Relaxed point defects in Ag2GeTeS2 (Imm2)

Each is one defect in a periodic cell, named by the atoms that it adds and removes. Nearby atoms may have rearranged, and its site needn't be the most stable one. Unless it was free, the lattice is the bulk crystal's, which may come from another functional.

P in place of one S atom (Ag32Ge16PS31Te16, charge -1), relaxed in r2SCAN+rVV10:
96
Lattice="8.2264 -11.9381 0 -8.2264 -11.9381 0 8.2264 0 -12.1302" pbc="T T T"
Ag 8.225 -20.188 -12.116
Ag 4.112 -15.759 -12.106
Ag 8.226 -15.764 -12.128
Ag 12.34 -15.759 -12.109
Ge 4.109 -11.945 -11.658
Ge 8.226 -11.941 -11.663
Ge 12.345 -11.944 -11.663
Ge 0.002 -11.863 -11.492
S 4.107 -13.827 -10.505
S 8.228 -13.825 -10.522
S 12.347 -13.825 -10.51
S 4.167 -10.063 -10.517
S 8.227 -10.052 -10.532
S 12.284 -10.063 -10.518
S 8.226 -1.941 -10.544
P 8.228 -21.876 -10.41
Te 4.116 -17.922 -10.308
Te 8.227 -17.908 -10.301
Te 4.113 -5.983 -10.305
Te 8.228 -5.977 -10.308
Ag 6.183 -21.735 -9.167
Ag 2.044 -9.796 -9.164
Ag 2.024 -14.067 -9.089
Ag 6.172 -14.085 -9.096
Ag 10.288 -14.084 -9.098
Ag 6.199 -9.805 -9.069
Ag 10.257 -9.805 -9.066
Ag 6.202 -2.133 -9.09
Ge 2.057 -17.913 -8.62
Ge 6.172 -17.914 -8.614
Ge 2.054 -5.973 -8.611
Ge 6.171 -5.974 -8.618
S 6.14 -19.8 -7.485
S 2.061 -16.022 -7.493
S 6.17 -16.019 -7.49
S 10.282 -16.016 -7.488
S 2.086 -7.86 -7.483
S 6.179 -7.86 -7.48
S 10.272 -7.859 -7.477
S 6.163 -4.083 -7.49
Te 6.173 -11.951 -7.26
Te 10.28 -11.952 -7.26
Te -2.079 -11.906 -7.289
Te 2.079 -11.906 -7.286
Ag 0 -15.77 -6.073
Ag 4.113 -15.769 -6.066
Ag 8.226 -15.769 -6.059
Ag -0.001 -8.127 -6.105
Ag 4.113 -3.827 -6.063
Ag 4.098 -20.084 -6.049
Ag 4.13 -8.144 -6.048
Ag 8.225 -8.129 -6.035
Ge -4.109 -11.96 -5.571
Ge 4.108 -11.963 -5.569
Ge -0.001 -11.93 -5.623
Ge 8.226 -11.946 -5.572
S 0 -13.821 -4.488
S -0.001 -10.05 -4.472
S 4.092 -22.008 -4.432
S 4.122 -13.855 -4.439
S 8.225 -13.841 -4.442
S 4.133 -10.071 -4.433
S 8.226 -10.061 -4.43
S 4.105 -1.913 -4.438
Te 4.114 -17.921 -4.251
Te 0.003 -17.897 -4.242
Te 0.001 -5.995 -4.245
Te 4.116 -5.982 -4.249
Ag 2.053 -21.779 -2.96
Ag -2.042 -14.091 -3.037
Ag 2.046 -14.092 -3.039
Ag 6.174 -14.08 -2.993
Ag -2.057 -9.813 -3.036
Ag 2.057 -9.813 -3.036
Ag 6.174 -9.838 -2.961
Ag 2.053 -2.145 -2.995
Ge -2.059 -17.908 -2.553
Ge 2.062 -17.909 -2.553
Ge -2.06 -5.991 -2.557
Ge 2.061 -5.993 -2.557
S 2.034 -19.787 -1.415
S -2.062 -16.019 -1.419
S 2.06 -16.02 -1.42
S 6.158 -16.047 -1.419
S -2.068 -7.876 -1.421
S 2.066 -7.878 -1.421
S 6.19 -7.848 -1.415
S 2.068 -4.111 -1.419
Te -6.192 -11.972 -1.158
Te -2.054 -11.951 -1.212
Te 2.052 -11.951 -1.214
Te 6.194 -11.968 -1.16
Ag -4.137 -8.14 0
Ag -0.001 -8.116 -0.006
Ag 4.136 -8.141 -0.001
Ag 0 -3.837 -0.031

P in place of one S atom (Ag32Ge16PS31Te16, charge +1), relaxed in r2SCAN+rVV10:
96
Lattice="8.2264 -11.9381 0 -8.2264 -11.9381 0 8.2264 0 -12.1302" pbc="T T T"
Ag 8.232 -15.782 -12.102
Ag 4.127 -15.75 -12.119
Ag 12.343 -15.749 -12.116
Ge 4.088 -11.965 -11.668
Ge 12.403 -11.962 -11.667
Ge 0.025 -11.974 -11.591
Ge 8.24 -11.948 -11.647
P 8.245 -21.922 -10.51
S 4.115 -13.831 -10.498
S 8.242 -13.837 -10.513
S 12.372 -13.829 -10.498
S 4.033 -10.063 -10.519
S 8.248 -10.062 -10.505
S 12.467 -10.059 -10.519
S 8.245 -1.972 -10.522
Te 8.234 -17.963 -10.311
Te 4.124 -17.923 -10.31
Te 4.123 -5.99 -10.311
Te 8.239 -6.001 -10.303
Ag 10.364 -9.794 -9.15
Ag 6.291 -21.661 -9.112
Ag 2.056 -14.113 -9.072
Ag 6.188 -14.097 -9.093
Ag 10.3 -14.102 -9.097
Ag 6.145 -9.785 -9.146
Ag 1.98 -9.736 -9.121
Ag 6.209 -2.175 -9.078
Ge 2.067 -17.931 -8.616
Ge 6.182 -17.9 -8.627
Ge 2.063 -5.966 -8.629
Ge 6.18 -5.993 -8.617
S 6.177 -19.786 -7.464
S 2.063 -16.049 -7.471
S 6.181 -16.023 -7.477
S 10.287 -16.026 -7.479
S 2.07 -7.855 -7.472
S 6.167 -7.888 -7.491
S 10.303 -7.894 -7.498
S 6.18 -4.109 -7.476
Te -2.046 -11.926 -7.276
Te 2.076 -11.93 -7.273
Te 6.18 -11.932 -7.272
Te 10.304 -11.935 -7.274
Ag 4.114 -20.096 -6.057
Ag 4.121 -15.756 -6.063
Ag 8.237 -15.755 -6.058
Ag 0.006 -15.744 -6.055
Ag 4.124 -8.159 -6.054
Ag 8.238 -8.159 -6.081
Ag 0.016 -8.128 -6.066
Ag 4.123 -3.813 -6.073
Ge -4.101 -11.956 -5.583
Ge 4.13 -11.958 -5.58
Ge 0.014 -11.944 -5.596
Ge 8.243 -11.936 -5.593
S 8.242 -13.826 -4.456
S 0.01 -10.054 -4.46
S 4.115 -22.008 -4.438
S 0.015 -13.82 -4.44
S 4.124 -13.843 -4.439
S 4.133 -10.07 -4.436
S 8.24 -10.059 -4.436
S 4.13 -1.905 -4.445
Te 0.009 -17.917 -4.26
Te 4.122 -5.983 -4.25
Te 4.119 -17.924 -4.243
Te 0.008 -5.979 -4.231
Ag 2.075 -21.727 -3.002
Ag -2.042 -14.103 -3.027
Ag 2.067 -14.101 -3.021
Ag 6.189 -14.138 -3.044
Ag -2.04 -9.811 -3.038
Ag 2.059 -9.81 -3.037
Ag 6.177 -9.799 -3.003
Ag 2.073 -2.199 -3.044
Ge -2.043 -17.895 -2.57
Ge 2.057 -17.897 -2.563
Ge 2.073 -5.992 -2.555
Ge -2.057 -5.993 -2.55
S 2.045 -19.782 -1.406
S -2.044 -16.02 -1.415
S 2.059 -16.02 -1.411
S 6.166 -16.047 -1.413
S -2.061 -7.888 -1.42
S 2.071 -7.885 -1.422
S 6.184 -7.844 -1.416
S 2.077 -4.109 -1.416
Te -6.177 -11.976 -1.224
Te 6.223 -11.985 -1.217
Te -2.055 -11.942 -1.194
Te 2.087 -11.942 -1.186
Ag -0.006 -20.302 -0.098
Ag -4.103 -8.158 -0.014
Ag 4.107 -8.153 -0.009
Ag 0.004 -8.144 -0.009
Ag 0.01 -3.863 -0.027

P in place of one S atom (Ag32Ge16PS31Te16, atomic moments summing to 0.7 μB), relaxed in r2SCAN+rVV10:
96
Lattice="8.2264 -11.9381 0 -8.2264 -11.9381 0 8.2264 0 -12.1302" pbc="T T T"
Ag 4.114 -15.758 -12.105
Ag 8.226 -15.77 -12.115
Ag 12.339 -15.759 -12.106
Ag 4.107 -8.132 -12.127
Ag 8.225 -8.122 -12.126
Ag 12.339 -8.134 -12.123
Ge 4.089 -11.949 -11.656
Ge 12.375 -11.947 -11.655
Ge 0.009 -11.929 -11.563
Ge 8.229 -11.938 -11.645
P 8.232 -21.898 -10.479
S 4.107 -13.824 -10.5
S 8.231 -13.827 -10.513
S 12.355 -13.824 -10.501
S 4.052 -10.056 -10.51
S 8.229 -10.052 -10.506
S 12.407 -10.057 -10.505
S 8.229 -1.952 -10.533
Te 4.115 -17.922 -10.299
Te 8.227 -17.936 -10.306
Te 4.115 -5.984 -10.298
Te 8.228 -5.988 -10.296
Ag 6.257 -21.699 -9.101
Ag 2.036 -14.099 -9.086
Ag 6.175 -14.085 -9.09
Ag 10.29 -14.087 -9.09
Ag 1.986 -9.756 -9.1
Ag 6.142 -9.795 -9.12
Ag 10.318 -9.798 -9.117
Ag 6.198 -2.155 -9.082
Ge 2.057 -17.923 -8.609
Ge 6.176 -17.904 -8.616
Ge 2.051 -5.965 -8.616
Ge 6.17 -5.983 -8.608
S 6.157 -19.784 -7.463
S 2.058 -16.035 -7.475
S 6.171 -16.017 -7.48
S 10.282 -16.019 -7.478
S 6.168 -7.878 -7.485
S 10.282 -7.879 -7.485
S 2.063 -7.845 -7.46
S 6.168 -4.095 -7.476
Te -2.062 -11.931 -7.271
Te 2.063 -11.932 -7.273
Te 6.169 -11.933 -7.267
Te 10.289 -11.935 -7.266
Ag 0.002 -15.756 -6.055
Ag 4.115 -15.761 -6.058
Ag 8.226 -15.763 -6.055
Ag -0.004 -8.119 -6.06
Ag 8.226 -8.133 -6.054
Ag 4.114 -3.823 -6.058
Ag 4.098 -20.077 -6.043
Ag 4.124 -8.135 -6.046
Ge -4.114 -11.953 -5.57
Ge 4.115 -11.952 -5.573
Ge 0 -11.94 -5.593
Ge 8.227 -11.936 -5.579
S 0 -10.054 -4.455
S 4.099 -22.003 -4.432
S 0.005 -13.822 -4.446
S 4.121 -13.839 -4.437
S 8.228 -13.829 -4.45
S 4.125 -10.063 -4.436
S 8.226 -10.055 -4.432
S 4.112 -1.903 -4.436
Te 0.002 -17.906 -4.248
Te 4.116 -17.916 -4.243
Te 0.002 -5.978 -4.232
Te 4.115 -5.977 -4.241
Ag 2.056 -21.75 -2.98
Ag -2.05 -14.091 -3.02
Ag 2.061 -14.087 -3.018
Ag 6.179 -14.106 -3.016
Ag -2.055 -9.806 -3.03
Ag 2.056 -9.807 -3.03
Ag 6.169 -9.811 -2.984
Ag 2.056 -2.172 -3.019
Ge -2.053 -17.901 -2.553
Ge 2.057 -17.897 -2.556
Ge -2.061 -5.988 -2.546
Ge 2.062 -5.991 -2.547
S 2.046 -19.778 -1.412
S -2.059 -16.019 -1.41
S 2.058 -16.017 -1.411
S 6.158 -16.042 -1.411
S -2.065 -7.876 -1.412
S 2.062 -7.879 -1.412
S 6.181 -7.844 -1.406
S 2.068 -4.106 -1.412
Te -6.19 -11.976 -1.197
Te 6.203 -11.972 -1.195
Te -2.06 -11.937 -1.193
Te 2.07 -11.935 -1.19
Ag 0.004 -20.237 -0.046
Ag 0.002 -3.858 -0.021
